Relaxed structures from a DFT study of interstitial H near the interface of monoclinic ZrO2(001) on amorphous SiO2

They can include metastable forms and reference structures, such as a clean host or a free molecule. Learned potentials proposed many of the starting structures, and made any amorphous part.

A periodic cell (HO178Si39Zr50, charge -1), relaxed in r2SCAN:
268
Lattice="11.5549 0 0 0.1303 11.6515 0 0 0 26.6745" pbc="T T T"
O 0.534 4.143 0.033
O 3.454 11.425 0.045
O 10.575 1.879 0.075
O 2.884 8.726 0.067
O 8.001 8.958 0.1
O 1.171 6.815 0.188
O 6.165 4.207 0.275
O 2.755 2.306 0.464
O 0.579 9.402 0.467
O 7.485 0.307 0.593
O 9.744 5.359 0.569
Zr 5.71 11.525 0.664
O 5.472 7.078 0.763
Zr 3.539 6.843 0.966
Zr 10.064 9.114 0.97
Zr 0.771 2.282 1.228
Zr 7.781 4.566 1.205
Zr 9.168 0.832 1.383
Zr 4.737 3.236 1.373
Zr 2.412 10.204 1.536
Zr 0.131 5.657 1.592
O 3.62 4.944 1.735
Zr 6.855 8.075 1.664
O 1.182 0.347 1.762
O 8.36 2.762 1.785
O 5.889 9.834 1.863
O 10.733 7.459 2.007
O 5.484 1.489 2.343
O 10.177 10.818 2.382
O 0.896 3.838 2.546
O 7.787 6.242 2.459
O 3.299 8.468 2.56
O 10.88 1.791 2.742
O 8.674 8.765 2.698
O 6.32 4.08 2.813
O 1.721 6.354 2.809
O 3.88 11.088 2.757
O 3.53 2.902 3.218
O 10.407 5.206 3.248
O 8.172 0.612 3.265
O 1.229 9.849 3.252
O 5.921 7.686 3.498
Zr 0.202 0.046 3.67
Zr 7.189 2.365 3.703
Zr 2.628 4.685 3.728
Zr 9.558 7.073 3.721
Zr 4.863 9.471 3.757
Zr 3.986 1.099 4.025
Zr 1.776 8.041 4.137
Zr 8.719 10.431 4.085
Zr 10.923 3.426 4.175
Zr 6.354 5.771 4.181
O 1.935 0.824 4.411
O 6.694 10.167 4.445
O 8.911 3.094 4.529
O 4.345 5.463 4.474
O 11.309 7.639 4.579
O 5.883 1.384 5.029
O 10.606 10.689 5.039
O 1.29 3.714 5.117
O 8.266 6.029 5.14
O 3.654 8.367 5.163
O 9.006 8.506 5.338
O 4.402 10.861 5.349
O 11.235 1.528 5.356
O 6.649 3.862 5.401
O 2.074 6.169 5.432
O 3.599 2.123 5.905
O 1.352 9.111 5.914
O 8.327 11.462 5.918
O 10.556 4.485 5.979
O 5.977 6.685 6.063
Zr 1.587 1.799 6.325
Zr 10.908 8.747 6.349
Zr 6.315 11.104 6.318
Zr 8.522 4.148 6.401
Zr 3.939 6.448 6.418
Zr 9.951 0.481 6.732
Zr 5.337 2.824 6.739
Zr 0.754 5.156 6.825
Zr 7.737 7.459 6.804
Zr 3.108 9.778 6.765
O 6.742 9.241 7.087
O 2.151 11.592 7.055
O 9.065 2.341 7.181
O 4.386 4.619 7.163
O 11.413 6.979 7.269
O 10.941 10.426 7.648
O 6.229 1.114 7.665
O 1.635 3.438 7.737
O 8.627 5.756 7.841
O 4.005 8.072 7.785
O 4.807 10.652 7.946
O 0.094 1.354 7.992
O 7.062 3.706 8.032
O 9.4 8.328 7.95
O 2.452 6 8.08
O 8.862 0.173 8.522
O 1.991 9.427 8.529
O 4.273 2.501 8.558
O 11.201 4.794 8.67
O 6.696 7.15 8.709
Zr 1.087 11.269 8.928
Zr 7.986 1.972 8.97
Zr 3.324 4.298 9.043
Zr 5.687 8.936 8.981
Zr 10.281 6.662 9.093
Zr 4.722 0.657 9.305
Zr 0.153 2.984 9.429
Zr 9.44 9.961 9.352
Zr 7.135 5.324 9.534
Zr 2.483 7.667 9.505
O 2.712 0.303 9.696
O 7.418 9.693 9.718
O 5.119 4.966 9.898
O 9.716 2.515 9.984
O 0.517 7.171 9.963
O 11.324 10.305 10.216
O 6.619 0.926 10.269
O 2.017 3.271 10.345
O 4.44 7.868 10.424
O 9.715 8.154 10.518
O 5.159 10.378 10.548
O 0.464 1.071 10.616
O 7.397 3.396 10.588
O 9.021 5.534 10.597
O 2.848 5.713 10.709
O 4.329 1.686 11.097
O 9.008 11.114 11.133
O 2.109 8.922 11.157
O 11.354 3.981 11.363
O 6.702 6.226 11.53
Zr 2.317 1.281 11.59
Zr 7.097 10.619 11.632
Zr 9.317 3.741 11.728
Zr 4.707 6.025 11.698
Zr 11.564 8.348 11.732
Zr 6.152 2.295 11.813
Zr 10.672 0.031 11.878
Zr 3.844 9.586 11.935
Zr 1.497 4.745 12.181
Zr 8.476 7.181 12.441
O 7.609 8.942 12.43
O 3.001 11.275 12.376
O 5.019 3.944 12.545
O 1.41 6.931 12.716
O 11.036 9.974 12.74
O 9.622 1.642 12.846
O 10.387 7.183 12.791
O 7.195 0.738 12.926
O 2.573 2.956 12.889
O 7.608 3.151 13.112
O 3.977 7.837 13.062
O 5.458 10.656 13.138
O 0.643 0.635 13.267
O 3.336 5.508 13.366
O 9.788 4.412 13.543
O 4.802 1.675 13.643
Si 4.014 3.178 13.592
Si 8.243 1.768 13.689
Si 2.712 6.981 13.679
O 0.783 4.638 14.007
Si 5.03 0.127 14.262
O 8.113 6.877 14.399
O 1.566 9.869 14.354
Si 10.972 4.006 14.584
Si 0.771 11.327 14.556
H 11.08 2.55 14.692
O 3.916 3.576 15.117
O 3.867 11.31 15.07
O 2.365 7.487 15.182
O 10.838 10.995 15.159
O 8.184 1.718 15.317
O 6.113 0.269 15.449
Si 1.691 8.881 15.655
O 9.191 8.942 15.663
O 1.422 0.341 15.846
Si 8.47 7.484 15.834
O 10.696 4.476 16.109
O 0.197 8.733 16.245
Si 10.482 9.758 16.151
Si 6.886 1.405 16.282
Si 2.912 11.262 16.351
O 5.992 2.754 16.528
Si 4.611 3.626 16.556
O 7.106 7.696 16.678
O 2.619 9.698 16.719
O 9.39 6.587 16.837
O 4.787 5.197 16.877
Si 10.505 5.524 17.29
O 3.418 0.375 17.616
O 3.524 3.027 17.586
O 0.349 6.279 17.631
O 10.225 10.391 17.607
O 7.242 0.771 17.729
O 4.806 7.735 17.79
Si 6.335 8.307 17.933
O 6.562 9.903 17.94
Si 4.37 6.191 18.086
Si 3.099 1.736 18.439
O 2.814 6.093 18.468
O 10.116 4.723 18.671
O 1.532 1.774 18.803
Si 7.133 11.178 18.763
Si 1.295 6.358 18.933
Si 10.149 10.764 19.16
O 5.264 5.656 19.328
O 6.854 7.762 19.389
O 10.851 0.465 19.468
O 8.562 10.913 19.504
O 1.207 7.814 19.611
O 4.023 1.751 19.751
O 5.986 11.472 19.868
Si 0.44 1.489 19.968
O 0.756 5.258 20.007
O 10.845 9.592 20.043
Si 10.914 4.423 20.06
Si 6.355 6.457 20.201
O 11.248 2.869 20.304
O 7.615 5.509 20.509
Si 0.726 9.021 20.538
O 1.893 10.163 20.497
Si 4.881 0.787 20.713
O 1.244 0.929 21.277
O 9.996 4.852 21.33
O 5.907 1.723 21.539
O 5.596 6.832 21.598
Si 2.285 11.272 21.631
O 3.885 11.614 21.583
Si 8.467 5.014 21.79
O 5.301 4.221 22.051
O 0.564 8.559 22.09
O 7.814 3.587 22.291
Si 6.297 3.001 22.435
Si 5.103 5.714 22.662
O 8.366 6.182 22.929
O 3.59 5.854 23.148
O 1.812 10.637 23.069
Si 0.782 9.406 23.451
O 6.04 2.476 23.95
O 6.024 5.844 23.992
O 10.921 9.948 23.991
Si 7.408 6.628 24.172
O 10.18 0.726 24.369
O 1.663 4.806 24.388
O 7.147 8.204 24.362
O 11.356 3.007 24.451
O 8.388 10.447 24.501
O 3.511 1.442 24.612
Si 3.199 5.224 24.602
O 1.334 8.448 24.627
O 10.708 5.502 24.817
Si 9.902 10.866 24.829
Si 4.775 2.451 24.936
O 4.092 3.908 24.956
Si 0.304 4.406 25.105
Si 11.173 1.628 25.235
Si 7.351 9.504 25.335
O 8.146 6.07 25.52
O 1.103 1.034 25.665
O 6.025 10.319 25.729
O 3.462 6.26 25.76
Si 9.74 6.256 25.87
Si 2.728 1.092 25.997
O 10.184 7.774 26.044
Si 1.384 8.297 26.232
O 5.213 1.866 26.397
O 10.043 10.872 26.446

A periodic cell (HO178Si39Zr50, charge -1), relaxed in r2SCAN:
268
Lattice="11.5549 0 0 0.1303 11.6515 0 0 0 26.6745" pbc="T T T"
O 10.622 1.855 0.118
O 0.551 4.124 0.074
O 2.938 8.709 0.128
O 8.045 8.898 0.096
O 3.508 11.426 0.065
O 1.207 6.809 0.238
O 6.274 4.196 0.299
O 2.831 2.308 0.492
O 9.762 5.387 0.52
O 0.633 9.399 0.521
O 7.548 0.283 0.605
Zr 5.78 11.501 0.656
O 5.503 7.074 0.812
Zr 10.115 9.093 1
Zr 3.572 6.829 1.054
Zr 7.874 4.542 1.25
Zr 0.832 2.267 1.254
Zr 9.229 0.801 1.413
Zr 4.819 3.221 1.373
Zr 0.17 5.643 1.61
Zr 2.475 10.2 1.575
Zr 6.903 8.062 1.683
O 1.247 0.337 1.79
O 8.431 2.731 1.823
O 3.708 4.918 1.784
O 5.957 9.835 1.897
O 10.783 7.443 2.041
O 5.547 1.478 2.344
O 10.242 10.799 2.423
O 7.841 6.237 2.477
O 0.957 3.83 2.569
O 3.358 8.464 2.615
O 8.729 8.751 2.745
O 10.945 1.775 2.764
O 6.39 4.063 2.836
O 1.793 6.34 2.82
O 3.94 11.075 2.796
O 3.599 2.884 3.236
O 10.436 5.181 3.241
O 8.22 0.581 3.288
O 1.29 9.839 3.291
O 5.976 7.677 3.524
Zr 0.261 0.032 3.699
Zr 7.253 2.348 3.72
Zr 2.705 4.669 3.747
Zr 9.624 7.063 3.761
Zr 4.932 9.464 3.793
Zr 4.048 1.09 4.043
Zr 8.786 10.421 4.126
Zr 10.995 3.411 4.186
Zr 6.422 5.765 4.193
Zr 1.84 8.03 4.174
O 1.998 0.815 4.433
O 8.979 3.073 4.543
O 4.415 5.463 4.502
O 6.766 10.13 4.502
O 11.375 7.614 4.626
O 5.944 1.371 5.047
O 1.357 3.705 5.128
O 8.328 6.021 5.138
O 10.671 10.681 5.078
O 3.721 8.362 5.206
O 11.293 1.517 5.369
O 6.715 3.851 5.41
O 9.097 8.495 5.431
O 4.474 10.851 5.391
O 2.147 6.167 5.451
O 3.661 2.115 5.922
O 8.389 11.473 5.942
O 10.625 4.489 5.977
O 1.422 9.101 5.952
O 6.06 6.703 6.088
Zr 1.649 1.785 6.338
Zr 8.596 4.13 6.395
Zr 4.014 6.459 6.441
Zr 10.999 8.732 6.424
Zr 6.384 11.098 6.355
Zr 5.399 2.814 6.743
Zr 10.022 0.462 6.755
Zr 0.821 5.16 6.831
Zr 7.814 7.457 6.838
Zr 3.182 9.775 6.811
O 2.218 11.582 7.076
O 9.124 2.314 7.198
O 4.454 4.616 7.163
O 6.871 9.274 7.173
O 11.515 6.992 7.334
O 6.292 1.111 7.69
O 1.696 3.441 7.74
O 11.01 10.418 7.687
O 8.687 5.758 7.79
O 4.089 8.071 7.824
O 0.148 1.346 7.978
O 7.135 3.695 8.019
O 4.882 10.64 7.997
O 2.523 6.007 8.096
O 9.509 8.3 8.15
O 8.92 0.122 8.57
O 4.348 2.505 8.57
O 2.055 9.418 8.576
O 11.268 4.819 8.654
O 6.776 7.16 8.723
Zr 8.022 1.942 8.974
Zr 3.404 4.301 9.037
Zr 5.802 8.957 9.031
Zr 1.129 11.27 8.958
Zr 10.409 6.652 9.201
Zr 4.757 0.663 9.354
Zr 0.197 2.981 9.407
Zr 7.24 5.315 9.438
Zr 2.577 7.667 9.532
Zr 9.533 9.986 9.474
O 2.748 0.31 9.709
O 5.224 5.019 9.852
O 7.54 9.622 9.863
O 9.745 2.474 9.977
O 0.611 7.192 10.096
O 6.68 0.913 10.304
O 2.055 3.293 10.331
O 11.398 10.345 10.275
O 9.085 5.514 10.416
O 4.535 7.877 10.444
O 0.491 1.16 10.575
O 7.441 3.408 10.571
O 5.284 10.363 10.609
O 2.957 5.692 10.694
O 9.889 8.043 10.944
O 4.375 1.698 11.101
O 2.223 8.895 11.221
O 9.078 11.127 11.238
O 11.341 4.016 11.27
O 6.867 6.273 11.591
Zr 2.323 1.198 11.656
Zr 9.28 3.776 11.656
Zr 4.873 6.004 11.664
Zr 7.175 10.631 11.74
Zr 6.18 2.291 11.832
Zr 10.69 0.287 11.94
Zr 1.572 4.663 12.037
Zr 0.274 8.364 11.957
Zr 4.013 9.507 11.998
O 3.227 11.197 12.252
O 5.096 4.007 12.449
O 7.601 8.916 12.549
Zr 8.552 7.202 12.554
O 1.606 6.839 12.669
O 11.112 10.069 12.73
O 9.679 1.982 12.885
O 2.593 2.968 12.877
O 0.91 0.381 12.991
O 7.323 0.804 12.953
O 7.608 3.259 13.134
O 4.142 7.641 13.069
O 9.482 5.097 13.168
O 5.508 10.742 13.251
O 3.392 5.293 13.376
O 10.695 7.185 13.416
O 4.907 1.855 13.581
Si 4.019 3.402 13.558
Si 8.265 1.906 13.741
O 0.505 4.788 13.702
Si 2.867 6.807 13.682
H 10.49 0.244 13.937
Si 10.753 5.64 14.052
O 1.379 9.382 14.069
Si 4.936 0.311 14.24
Si 0.247 10.843 14.18
O 8.171 7.012 14.533
O 3.457 0.161 14.819
O 3.97 3.587 15.131
O 10.59 10.111 15.108
O 2.509 7.264 15.178
O 8.102 1.8 15.359
O 5.929 0.394 15.512
Si 1.796 8.7 15.502
O 1.078 11.533 15.505
O 10.6 5.373 15.648
Si 2.593 11.3 15.971
Si 8.234 7.273 16.114
O 2.851 9.704 16.208
Si 6.799 1.47 16.333
O 0.515 8.476 16.447
O 9.343 8.367 16.54
Si 10.649 9.296 16.452
Si 4.525 3.636 16.625
O 6.776 7.736 16.612
O 5.944 2.823 16.677
O 4.626 5.209 16.982
O 8.632 6 17.083
Si 10.164 5.492 17.204
O 2.874 0.383 17.34
O 3.374 2.99 17.554
O 7.186 0.755 17.735
O 4.468 7.8 17.703
O 10.636 10.261 17.744
O 11.231 6.513 17.889
Si 6 8.36 17.864
O 6.317 9.945 17.874
Si 3.989 6.272 18.032
O 2.378 6.158 18.118
O 10.216 4.218 18.248
Si 2.864 1.659 18.305
Si 7.071 11.118 18.711
O 1.361 1.83 18.858
Si 0.957 6.386 18.87
Si 10.16 10.644 19.218
O 6.492 7.807 19.322
O 8.535 10.717 19.301
O 4.686 5.869 19.444
O 3.917 1.433 19.492
O 10.741 0.391 19.61
O 1.094 7.733 19.728
Si 10.772 4.246 19.802
O 0.591 5.121 19.828
O 6.055 11.416 19.941
Si 0.329 1.441 20.044
Si 5.976 6.53 20.16
O 7.207 5.5 20.318
O 10.735 9.524 20.25
O 11.087 2.791 20.406
O 1.802 10.105 20.538
Si 4.799 0.707 20.614
Si 0.645 8.955 20.649
O 9.684 4.891 20.819
O 1.205 0.892 21.311
O 5.667 1.826 21.386
Si 8.232 5.033 21.482
O 3.841 11.557 21.549
Si 2.242 11.228 21.64
O 5.452 6.92 21.65
O 7.672 3.596 22.061
O 5.171 4.286 22.081
O 0.579 8.485 22.199
Si 6.164 3.029 22.321
Si 5.046 5.776 22.717
O 8.272 6.185 22.653
O 1.821 10.612 23.103
O 3.566 5.919 23.283
Si 0.819 9.375 23.522
O 6.032 2.434 23.833
O 6.063 5.881 23.975
Si 7.477 6.638 24.01
O 10.962 9.913 24.07
O 7.237 8.214 24.281
O 10.236 0.701 24.407
O 11.325 3.01 24.494
O 1.764 4.635 24.46
O 8.432 10.454 24.542
O 3.549 1.45 24.628
Si 3.253 5.179 24.696
O 1.406 8.439 24.692
O 10.871 5.559 24.816
Si 4.845 2.427 24.915
Si 9.946 10.852 24.879
O 4.223 3.909 25.006
Si 0.358 4.377 25.138
Si 11.208 1.622 25.272
O 8.299 6.072 25.291
Si 7.404 9.461 25.326
O 1.156 1.068 25.703
O 6.075 10.265 25.744
Si 9.822 6.28 25.814
O 3.47 6.193 25.878
Si 2.788 1.099 26.021
O 10.262 7.793 26.06
Si 1.436 8.29 26.291
O 5.309 1.845 26.371
O 10.085 10.86 26.497

A periodic cell (HO178Si39Zr50, charge -1), relaxed in r2SCAN:
268
Lattice="11.5549 0 0 0.1303 11.6515 0 0 0 26.6745" pbc="T T T"
O 0.569 4.12 0.041
O 10.613 1.85 0.093
O 2.911 8.707 0.092
O 8.035 8.916 0.106
O 3.496 11.414 0.06
O 1.183 6.807 0.195
O 6.227 4.196 0.298
O 2.803 2.294 0.483
O 9.771 5.349 0.541
O 0.609 9.392 0.492
O 7.519 0.276 0.598
Zr 5.749 11.491 0.678
O 5.478 7.078 0.776
Zr 3.55 6.824 1.011
Zr 10.096 9.085 0.992
Zr 0.812 2.252 1.239
Zr 7.842 4.525 1.23
Zr 9.204 0.792 1.397
Zr 4.788 3.213 1.393
Zr 0.155 5.632 1.593
Zr 2.445 10.183 1.555
Zr 6.879 8.043 1.673
O 1.225 0.325 1.783
O 8.399 2.714 1.805
O 3.674 4.916 1.767
O 5.937 9.817 1.897
O 10.757 7.428 2.024
O 5.517 1.456 2.361
O 10.21 10.782 2.403
O 7.809 6.214 2.459
O 0.923 3.812 2.55
O 3.325 8.445 2.583
O 10.912 1.751 2.749
O 8.701 8.727 2.735
O 6.358 4.037 2.83
O 1.758 6.325 2.802
O 3.912 11.053 2.786
O 3.553 2.86 3.23
O 10.413 5.163 3.228
O 8.188 0.557 3.276
O 1.252 9.816 3.264
O 5.933 7.643 3.502
Zr 0.222 0.008 3.687
Zr 7.208 2.314 3.719
Zr 2.657 4.649 3.735
Zr 9.585 7.034 3.745
Zr 4.894 9.435 3.783
Zr 4.008 1.065 4.048
Zr 1.798 8.01 4.149
Zr 8.742 10.394 4.115
Zr 10.945 3.387 4.169
Zr 6.379 5.735 4.186
O 1.96 0.766 4.443
O 8.934 3.041 4.531
O 4.373 5.412 4.499
O 6.724 10.097 4.497
O 11.336 7.593 4.599
O 5.901 1.338 5.051
O 1.309 3.672 5.115
O 8.28 5.987 5.128
O 10.628 10.652 5.062
O 3.674 8.329 5.18
O 11.252 1.483 5.367
O 6.67 3.813 5.414
O 2.102 6.131 5.427
O 9.047 8.457 5.409
O 4.433 10.818 5.385
O 3.613 2.088 5.92
O 10.565 4.455 5.944
O 1.372 9.079 5.924
O 8.345 11.427 5.936
O 6.001 6.664 6.067
Zr 1.602 1.743 6.344
Zr 8.545 4.088 6.397
Zr 3.96 6.407 6.428
Zr 10.948 8.683 6.402
Zr 6.339 11.05 6.362
Zr 9.983 0.418 6.749
Zr 5.354 2.771 6.755
Zr 0.766 5.107 6.803
Zr 7.756 7.411 6.827
Zr 3.132 9.736 6.79
O 2.19 11.554 7.109
O 9.068 2.269 7.189
O 4.417 4.58 7.185
O 6.794 9.214 7.162
O 11.431 6.923 7.283
O 6.244 1.065 7.693
O 1.639 3.396 7.734
O 10.951 10.364 7.68
O 8.61 5.707 7.795
O 4.025 8.029 7.796
O 0.105 1.287 7.991
O 7.068 3.64 8.033
O 4.823 10.599 8.001
O 2.462 5.96 8.076
O 9.433 8.235 8.092
O 8.854 0.066 8.546
O 1.993 9.36 8.528
O 4.282 2.443 8.578
O 11.169 4.721 8.573
O 6.677 7.091 8.71
Zr 7.963 1.883 8.961
Zr 3.33 4.251 9.041
Zr 5.688 8.882 9.027
Zr 1.101 11.202 8.972
Zr 10.309 6.552 9.151
Zr 4.687 0.615 9.377
Zr 0.138 2.939 9.414
Zr 9.435 9.905 9.409
Zr 7.11 5.262 9.478
Zr 2.485 7.615 9.51
O 2.712 0.227 9.781
O 7.439 9.567 9.816
O 5.113 4.917 9.919
O 9.715 2.411 9.951
O 0.514 7.17 9.972
O 6.627 0.837 10.305
O 2.038 3.14 10.303
O 11.312 10.179 10.257
O 8.953 5.449 10.445
O 4.411 7.78 10.429
O 0.424 0.949 10.584
O 7.399 3.315 10.577
O 5.171 10.304 10.611
O 2.808 5.587 10.708
O 9.738 7.954 10.811
O 11.247 4.17 11.132
O 2.098 8.967 11.131
O 4.349 1.653 11.17
O 9.02 11.046 11.184
Zr 9.286 3.686 11.621
O 6.711 6.209 11.573
Zr 2.241 1.312 11.688
Zr 4.686 5.977 11.701
Zr 7.108 10.532 11.701
Zr 6.191 2.206 11.845
Zr 11.644 8.332 11.794
Zr 10.811 11.637 11.907
Zr 3.806 9.612 11.992
H 0.837 2.608 12.217
Zr 1.531 4.393 12.152
Zr 8.439 7.08 12.463
O 7.6 8.842 12.503
O 3.046 11.295 12.49
O 5.126 3.926 12.566
O 1.422 7.104 12.746
O 11.034 9.914 12.786
O 9.724 1.679 12.897
O 7.301 0.666 12.959
O 2.756 2.883 13.064
O 7.673 3.089 13.115
O 4.002 7.812 13.077
O 9.401 4.962 13.168
O 5.512 10.633 13.193
O 0.662 0.561 13.27
O 3.259 5.474 13.318
O 10.507 7.118 13.289
Si 8.319 1.728 13.714
Si 4.205 3.16 13.674
O 0.436 4.822 13.71
Si 2.715 6.968 13.667
O 4.956 1.652 13.764
Si 10.636 5.623 14.001
Si 5.109 0.075 14.347
O 1.606 9.838 14.358
O 8.095 6.941 14.475
Si 0.821 11.294 14.575
O 4.185 3.737 15.137
O 2.363 7.43 15.198
O 10.874 11.03 15.176
O 3.963 11.219 15.165
O 8.252 1.693 15.347
O 6.207 0.208 15.521
O 10.472 5.388 15.606
Si 1.662 8.822 15.64
O 9.086 9.093 15.642
O 1.495 0.322 15.835
Si 8.309 7.673 15.877
O 0.122 8.694 16.119
Si 10.455 9.78 16.121
Si 6.975 1.362 16.334
Si 2.934 11.184 16.388
O 6.081 2.703 16.625
Si 4.723 3.603 16.633
O 6.871 7.909 16.563
O 2.545 9.638 16.747
O 4.904 5.136 17.097
Si 10.35 5.849 17.143
O 9.124 6.898 17.085
O 3.529 2.919 17.478
O 0.183 6.538 17.618
O 10.266 10.341 17.612
O 3.406 0.271 17.684
O 7.336 0.735 17.783
O 4.654 7.745 17.783
Si 6.161 8.371 17.916
O 6.395 9.962 18.011
Si 4.249 6.204 18.125
O 10.114 4.687 18.298
O 2.659 6.047 18.253
Si 3.085 1.686 18.408
O 1.511 1.736 18.748
Si 7.118 11.168 18.816
Si 1.207 6.404 18.851
Si 10.139 10.681 19.167
O 6.723 7.765 19.33
O 10.823 0.393 19.471
O 4.942 5.814 19.531
O 8.546 10.787 19.511
O 4.003 1.778 19.723
O 1.29 7.787 19.67
Si 10.803 4.401 19.769
O 0.644 5.233 19.821
Si 0.388 1.476 19.891
O 6.014 11.537 19.939
O 10.845 9.508 20.041
O 11.132 2.854 20.071
Si 6.206 6.528 20.23
O 7.432 5.505 20.419
O 1.854 10.195 20.496
Si 0.743 9.001 20.557
Si 4.841 0.832 20.723
O 9.854 4.866 21.002
O 1.185 0.981 21.237
O 3.696 0.011 21.569
O 5.818 1.786 21.572
Si 8.387 5.025 21.633
Si 2.226 11.324 21.617
O 5.622 6.932 21.698
O 5.298 4.289 22.093
O 0.596 8.555 22.112
O 7.799 3.596 22.198
Si 6.282 3.049 22.441
Si 5.121 5.777 22.722
O 8.362 6.177 22.797
O 1.762 10.694 23.061
O 3.612 5.903 23.216
Si 0.791 9.42 23.466
O 6.096 2.514 23.965
O 6.075 5.867 24.027
O 10.912 9.912 24.008
Si 7.48 6.634 24.1
O 7.233 8.211 24.319
O 10.229 0.702 24.386
O 1.721 4.732 24.395
O 11.368 2.993 24.465
O 8.4 10.47 24.537
O 3.569 1.443 24.63
Si 3.234 5.207 24.643
O 1.379 8.484 24.644
O 10.799 5.514 24.809
Si 9.924 10.854 24.855
Si 4.835 2.452 24.957
O 4.154 3.91 24.989
Si 0.35 4.381 25.112
Si 11.212 1.612 25.251
Si 7.387 9.479 25.343
O 8.242 6.065 25.418
O 1.153 1.037 25.68
O 3.46 6.229 25.816
Si 9.802 6.255 25.845
O 6.048 10.267 25.753
Si 2.781 1.086 26.011
O 10.241 7.772 26.051
Si 1.41 8.292 26.247
O 5.271 1.854 26.413
O 10.073 10.852 26.471
